Relaxed surfaces of KTa14N35Si14 (P-6)

Miller indices refer to the conventional cell with roughly a = 7.8 Å, c = 14.7 Å. A slab's termination, or an adsorbate's site, needn't be the most stable one. Unless it was free, the lattice is the bulk crystal's, which may come from another functional.

A (11-20) slab (3 K, 105 N, 42 Si and 42 Ta atoms, net moment 11 μB), relaxed in r2SCAN+rVV10 with the first 82 atoms held:
192
Lattice="13.4692 0 0 0 14.7974 0 0 0 27.7786" pbc="T T F"
N 2.565 0 11.668
Ta 11.543 1.429 11.668
N 2.562 2.695 11.673
Si 2.567 4.418 11.666
N 7.053 4.93 11.658
N 7.053 9.867 11.658
Si 2.567 10.38 11.666
N 2.562 12.102 11.673
Ta 11.543 13.368 11.668
N 13.149 0 12.223
Ta 8.661 1.43 12.227
N 13.149 2.68 12.226
Si 13.147 4.388 12.215
N 4.171 4.918 12.222
N 4.171 9.88 12.222
Si 13.147 10.41 12.215
N 13.149 12.117 12.226
Ta 8.661 13.367 12.227
N 10.262 0 12.781
Ta 5.773 1.429 12.781
N 10.267 2.695 12.781
Si 10.26 4.418 12.78
N 1.275 4.93 12.787
N 1.275 9.867 12.787
Si 10.26 10.38 12.78
N 10.267 12.102 12.781
Ta 5.773 13.368 12.781
N 7.377 0 13.335
Ta 2.888 1.429 13.334
N 7.375 2.695 13.33
Si 7.378 4.418 13.337
N 11.876 4.93 13.339
N 11.876 9.867 13.339
Si 7.378 10.38 13.337
N 7.375 12.102 13.33
Ta 2.888 13.368 13.334
N 4.49 0 13.891
Ta 0 1.422 13.891
N 4.49 2.691 13.891
Si 4.49 4.414 13.891
N 8.979 4.923 13.891
K 0 7.399 13.891
N 8.979 9.874 13.891
Si 4.49 10.383 13.891
N 4.49 12.106 13.891
Ta 0 13.375 13.891
N 1.605 0 14.447
Ta 10.58 1.43 14.446
N 1.601 2.68 14.445
Si 1.612 4.388 14.449
N 6.094 4.918 14.449
N 6.094 9.88 14.449
Si 1.612 10.41 14.449
N 1.601 12.117 14.445
Ta 10.58 13.367 14.446
N 12.185 0 15.002
Ta 7.698 1.43 14.999
N 12.188 2.68 15
Si 12.18 4.388 15.007
N 3.204 4.918 15
N 3.204 9.88 15
Si 12.18 10.41 15.007
N 12.188 12.117 15
Ta 7.698 13.367 14.999
N 0.318 4.93 15.546
N 0.318 9.867 15.546
N 9.299 0 15.556
Ta 4.809 1.429 15.556
N 9.297 2.695 15.561
Si 9.301 4.418 15.554
Si 9.301 10.38 15.554
N 9.297 12.102 15.561
Ta 4.809 13.368 15.556
N 6.414 0 16.111
Ta 1.926 1.43 16.115
N 6.414 2.68 16.115
Si 6.412 4.388 16.104
N 10.906 4.918 16.11
N 10.906 9.88 16.11
Si 6.412 10.41 16.104
N 6.414 12.117 16.115
Ta 1.926 13.367 16.115
Ta 4.879 1.404 7.835
Ta 4.879 13.394 7.835
N 6.361 2.682 8.11
N 6.361 12.115 8.11
N 6.234 0 8.403
Ta 1.926 1.397 8.372
Ta 1.926 13.401 8.372
N 3.472 2.722 8.62
N 3.472 12.075 8.62
Si 6.514 4.236 8.681
Si 6.514 10.562 8.681
N 3.508 0 8.835
Ta 12.514 1.402 8.942
Si 3.514 4.451 8.89
Si 3.514 10.347 8.89
Ta 12.514 13.395 8.942
N 7.902 5.028 9.01
N 7.902 9.769 9.01
N 0.586 2.74 9.163
N 0.586 12.057 9.163
N 0.636 0 9.424
Si 0.634 4.48 9.433
Si 0.634 10.317 9.433
Ta 9.657 1.411 9.521
N 5.111 4.885 9.498
N 5.111 9.912 9.498
Ta 9.657 13.386 9.521
N 11.185 2.75 9.732
N 11.185 12.048 9.732
N 11.215 0 9.988
Ta 6.703 1.428 9.953
Si 11.219 4.496 9.993
N 2.242 4.89 10.024
N 2.242 9.907 10.024
Si 11.219 10.302 9.993
Ta 6.703 13.37 9.953
K 6.823 7.399 10.109
N 8.345 2.678 10.446
N 8.345 12.12 10.446
N 8.292 0 10.502
Ta 3.837 1.439 10.527
Si 8.349 4.434 10.519
Si 8.349 10.364 10.519
Ta 3.837 13.359 10.527
N 12.836 4.894 10.585
N 12.836 9.904 10.585
N 5.435 0 11.105
Ta 0.964 1.441 11.1
N 5.451 2.673 11.085
N 9.94 4.899 11.126
N 9.94 9.899 11.126
N 5.451 12.124 11.085
Ta 0.964 13.356 11.1
Si 5.451 4.392 11.175
Si 5.451 10.405 11.175
N 3.524 0 16.645
Si 3.555 4.428 16.638
N 8.004 4.872 16.585
N 8.004 9.926 16.585
Si 3.555 10.369 16.638
Ta 12.444 1.443 16.723
N 3.526 2.647 16.709
N 3.526 12.15 16.709
Ta 12.444 13.354 16.723
N 5.128 4.88 17.142
N 5.128 9.917 17.142
N 0.58 0 17.281
N 0.606 2.659 17.302
Si 0.573 4.469 17.269
Si 0.573 10.328 17.269
N 0.606 12.139 17.302
Ta 9.657 1.507 17.368
Ta 9.657 13.29 17.368
N 11.16 0 17.558
N 2.23 4.896 17.692
N 2.23 9.901 17.692
N 11.212 2.673 17.777
Si 11.287 4.459 17.808
Si 11.287 10.339 17.808
N 11.212 12.125 17.777
Ta 6.71 1.514 17.953
Ta 6.71 13.283 17.953
N 8.282 0 18.092
N 12.811 4.96 18.236
N 12.811 9.838 18.236
N 8.312 2.664 18.308
Si 8.28 4.443 18.305
Si 8.28 10.354 18.305
N 8.312 12.133 18.308
Ta 3.879 1.469 18.439
Ta 3.879 13.329 18.439
N 5.366 0 18.676
N 9.884 4.995 18.683
N 9.884 9.803 18.683
Ta 1.177 1.539 18.903
N 5.434 2.716 18.852
Si 5.504 4.545 18.915
Si 5.504 10.253 18.915
N 5.434 12.081 18.852
Ta 1.177 13.258 18.903
Si 2.878 4.407 19.212
N 7.057 5.048 19.237
N 7.057 9.749 19.237
Si 2.878 10.391 19.212
N 2.438 0 19.291
N 2.452 2.793 19.525
N 2.452 12.005 19.525
N 4.194 5.091 19.812
N 4.194 9.706 19.812
K 8.17 7.399 20.06

A (10-11) slab (2 K, 70 N, 28 Si and 28 Ta atoms, net moment 5.4 μB), relaxed in r2SCAN+rVV10 with the first 73 atoms held:
128
Lattice="7.7765 0 0 3.8882 16.2579 0 0 0 31.096" pbc="T T F"
Si 4.447 7.353 12.149
N 2.785 6.719 12.231
Ta 3.332 10.574 12.214
N 6.667 12.14 12.223
Si 5.005 0.67 12.295
K 3.888 3.944 12.369
Ta 8.332 13.573 12.527
N 3.888 14.987 12.462
N 3.336 1.038 12.797
N 4.443 8.902 12.866
Si 7.223 6.924 13.019
N 5.544 6.323 13.102
Ta 6.113 10.174 13.088
N 9.442 11.741 13.099
Si 7.776 0.298 13.176
N 6.667 14.595 13.335
Ta 3.332 13.175 13.398
N 6.108 0.624 13.674
N 7.216 8.49 13.735
Si 2.213 6.551 13.91
N 8.335 5.937 13.98
Ta 8.884 9.776 13.964
N 4.445 11.343 13.973
Si 6.666 16.159 14.056
N 9.447 14.193 14.218
Ta 6.113 12.778 14.273
N 1.11 0.224 14.555
N 2.224 8.106 14.615
N 3.336 5.531 14.842
Si 5.005 6.151 14.79
Ta 3.888 9.384 14.845
N 7.221 10.945 14.849
Si 9.44 15.762 14.928
Ta 8.884 12.379 15.149
N 4.443 13.781 15.087
N 7.776 16.089 15.43
N 4.998 7.708 15.49
Si 7.776 5.731 15.649
N 6.108 5.141 15.73
Ta 6.667 8.979 15.717
N 9.997 10.546 15.726
Si 4.447 15.34 15.784
Ta 3.888 11.973 16.023
N 7.216 13.397 15.968
N 10.561 15.694 16.316
N 7.776 7.299 16.362
Si 2.778 5.328 16.525
N 8.886 4.74 16.61
Ta 9.442 8.58 16.595
N 5 10.146 16.603
Si 7.223 14.966 16.678
N 10 12.985 16.836
Ta 6.667 11.581 16.901
N 2.779 6.899 17.232
N 5.544 15.298 17.186
Si 5.552 4.931 17.397
N 3.888 4.338 17.481
Ta 4.444 8.18 17.471
N 7.776 9.748 17.477
Si 9.99 14.538 17.545
N 4.998 12.587 17.71
Ta 9.442 11.181 17.779
N 5.558 6.497 18.115
N 8.335 14.889 18.054
Si 8.335 4.563 18.279
Ta 7.22 7.784 18.343
N 6.673 3.929 18.361
N 2.778 9.35 18.353
Si 5.005 14.138 18.425
K 7.776 1.155 18.499
N 7.776 12.198 18.592
Ta 4.444 10.783 18.656
N 11.113 14.506 18.926
N 4.513 8.576 7.934
Si 5.963 9.278 8.129
N 6.202 10.927 8.298
Si 8.905 8.842 8.64
N 7.239 8.314 8.81
Ta 7.682 12.125 8.76
N 8.976 10.54 9.114
Si 3.892 8.477 9.477
N 2.228 7.92 9.653
Ta 10.522 11.746 9.651
N 6.274 13.265 9.686
Ta 7.686 14.693 9.926
N 3.901 10.13 10.149
Ta 5.598 11.363 10.429
N 8.93 12.945 10.44
N 4.996 7.522 10.526
Si 6.66 8.081 10.454
N 6.192 15.838 10.512
Ta 10.537 14.315 10.832
N 6.673 9.694 11.102
Si 9.444 7.715 11.29
Ta 8.347 10.966 11.317
N 3.946 12.55 11.307
N 7.786 7.115 11.375
N 8.956 15.477 11.371
Si 2.036 0.784 11.631
Ta 5.592 13.982 11.62
N 0.587 1.391 12.034
N 9.444 9.295 11.979
N 8.329 6.186 18.944
N 1.644 3.493 19.044
Si 3.053 4.269 18.975
Ta 2.154 7.351 19.263
N 5.597 8.912 19.302
Si 7.77 13.793 19.325
N 10.564 11.765 19.471
Ta 7.319 10.404 19.628
N 6.096 14.078 19.75
N 3.418 5.602 19.932
N 8.444 8.664 19.905
Ta 4.78 6.915 20.012
Si 10.522 13.404 20.157
N 5.577 11.34 20.399
Ta 9.961 10.004 20.496
N 8.895 13.722 20.614
N 3.492 8.21 20.86
Si 5.609 13.012 21.106
N 8.373 11.049 21.181
Ta 4.791 9.709 21.307
N 3.908 13.321 21.463
Si 8.268 12.669 22.021
N 3.444 10.666 22.221
N 6.677 13.018 22.336
Si 3.061 12.286 22.551
N 9.45 12.732 23.208

A (11-21) slab (3 K, 105 N, 42 Si and 42 Ta atoms, net moment 7.4 μB), relaxed in r2SCAN+rVV10 with the first 88 atoms held:
192
Lattice="13.4692 0 0 6.7346 15.2997 0 0 0 29.2241" pbc="T T F"
Si 7.378 8.203 12.08
N 13.149 12.759 12.124
Si 12.18 1.984 12.172
N 9.297 0.206 12.277
N 3.204 2.498 12.3
Ta 5.773 11.235 12.301
N 8.979 7.574 12.486
N 7.375 9.871 12.51
Ta 8.661 14.141 12.492
Si 4.49 8.066 12.616
Si 9.301 1.874 12.709
N 10.262 12.617 12.664
N 6.414 0.051 12.809
N 13.788 2.371 12.831
Ta 16.357 11.095 12.836
N 6.094 7.437 13.028
Ta 19.242 13.999 13.028
N 4.49 9.733 13.054
Si 6.412 1.705 13.232
Si 15.081 7.95 13.162
N 7.377 12.477 13.2
N 10.267 15.224 13.349
N 10.906 2.216 13.373
Ta 13.469 10.96 13.376
N 16.673 7.297 13.561
N 15.071 9.602 13.593
Ta 16.357 13.859 13.562
Si 12.18 7.808 13.702
N 17.959 12.335 13.737
Si 3.525 1.59 13.786
N 8.009 2.084 13.923
Ta 10.58 10.811 13.911
N 7.375 15.084 13.88
N 13.788 7.146 14.086
N 12.188 9.461 14.129
Ta 13.469 13.711 14.099
Si 9.301 7.64 14.224
Si 0.643 1.449 14.325
N 15.074 12.194 14.276
Ta 7.698 10.67 14.446
N 17.959 14.938 14.421
N 5.141 1.944 14.456
N 10.906 7.015 14.634
Ta 10.58 13.577 14.638
N 9.297 9.304 14.668
Si 6.412 7.529 14.763
N 12.185 12.053 14.812
Si 11.224 1.305 14.859
N 2.245 1.797 14.988
Ta 4.809 10.53 14.985
N 15.071 14.787 14.955
N 8.009 6.859 15.178
N 6.414 9.178 15.207
Ta 7.698 13.437 15.172
Si 3.525 7.357 15.301
N 9.299 11.912 15.348
Si 8.346 1.137 15.393
N 12.828 1.65 15.527
Ta 15.395 10.387 15.526
N 12.188 14.646 15.492
K 6.735 4.191 15.618
N 5.141 6.719 15.711
N 17.002 9.022 15.74
Ta 18.278 13.294 15.712
Si 14.112 7.215 15.84
Si 5.445 0.995 15.932
N 6.414 11.771 15.885
N 9.297 14.518 16.038
N 9.938 1.51 16.061
Ta 12.507 10.247 16.062
N 15.714 6.586 16.247
N 14.109 8.883 16.271
Ta 15.395 13.153 16.252
Si 11.224 7.078 16.376
N 16.997 11.629 16.425
Si 2.567 0.885 16.469
N 7.053 1.383 16.592
Ta 9.622 10.106 16.596
N 6.414 14.362 16.569
N 12.828 6.449 16.789
N 11.224 8.745 16.814
Ta 12.507 13.011 16.788
Si 8.346 6.962 16.923
Si 13.147 0.717 16.993
N 14.112 11.488 16.96
N 4.171 1.228 17.134
Ta 6.735 9.971 17.136
N 17.002 14.236 17.11
N 16.925 11.037 8.017
Ta 15.471 12.357 8.062
Si 17.093 9.377 8.16
N 5.038 8.591 8.275
Si 14.092 9.158 8.335
N 14.051 10.905 8.495
Ta 12.503 12.25 8.576
N 15.679 8.588 8.804
Ta 15.473 15.094 8.776
Si 11.217 8.989 8.867
N 11.169 10.744 9.018
N 16.816 13.579 8.976
Ta 9.623 12.088 9.128
N 12.826 8.448 9.334
Ta 12.506 14.955 9.294
N 10.219 0.96 9.374
Si 8.341 8.818 9.385
N 14.087 13.485 9.38
N 8.3 10.577 9.559
Ta 6.766 11.91 9.688
Ta 9.626 14.805 9.838
N 7.322 0.863 9.865
N 9.956 8.29 9.866
Si 5.451 8.72 9.886
N 11.212 13.328 9.951
Ta 17.281 11.797 10.109
Si 10.382 2.34 10.3
N 5.454 10.465 10.27
N 4.434 0.742 10.412
N 7.054 8.15 10.365
Ta 6.773 14.65 10.393
Si 16.037 8.61 10.531
N 8.327 13.175 10.501
Si 7.359 2.476 10.551
Ta 14.421 11.667 10.652
N 11.798 2.953 10.835
Ta 17.278 14.575 10.837
N 4.164 8.016 10.916
N 16.02 10.31 10.891
N 1.56 0.593 10.96
Si 13.149 8.522 11.048
N 18.876 13.049 10.991
Si 4.483 2.367 11.097
N 8.96 2.737 11.225
Ta 11.541 11.519 11.208
N 14.731 7.853 11.439
N 13.145 10.189 11.426
Ta 14.422 14.445 11.385
N 12.196 0.329 11.632
Si 1.603 2.209 11.639
Si 10.261 8.342 11.585
N 16.017 12.904 11.584
N 6.095 2.598 11.775
Ta 8.654 11.36 11.755
K 13.146 5.103 11.935
Ta 11.542 14.301 11.938
N 11.877 7.722 11.963
N 10.268 10.029 11.961
N 9.928 6.415 17.188
N 8.331 8.725 17.288
Ta 9.566 12.888 17.387
Si 10.263 0.639 17.549
Si 5.461 6.775 17.507
N 1.272 1.086 17.599
N 11.178 11.331 17.557
N 7.037 6.193 17.653
N 14.1 14.055 17.671
N 5.44 8.563 17.834
Ta 17.301 9.721 17.795
N 8.279 11.322 17.796
Si 16.122 6.58 18.017
Si 7.39 0.483 18.054
N 11.861 0.949 18.133
Ta 6.771 12.793 18.063
N 4.189 5.99 18.248
Ta 14.47 9.636 18.288
N 5.391 11.21 18.317
N 11.19 13.894 18.277
Si 13.496 6.574 18.364
N 16.021 8.335 18.391
Ta 17.278 12.63 18.577
Si 4.416 0.346 18.667
N 8.966 0.823 18.668
Ta 11.764 9.42 18.701
N 8.336 13.83 18.716
N 14.828 5.768 18.78
N 15.953 10.991 18.919
N 13.048 8.065 19.023
Ta 14.467 12.463 19.04
Si 1.666 0.241 19.159
N 6.065 0.672 19.196
N 18.901 13.67 19.281
K 3.092 3.627 19.352
N 13.018 10.803 19.496
Ta 11.77 12.388 19.517
Si 12.187 0.079 19.651
N 3.177 0.712 19.686
N 16.008 13.578 19.778
N 0.291 0.516 20.156
Si 16.01 15.288 20.255
N 13.012 13.46 20.457
Si 13.43 15.096 20.542
N 10.883 0.355 20.715
N 8.011 0.334 21.288
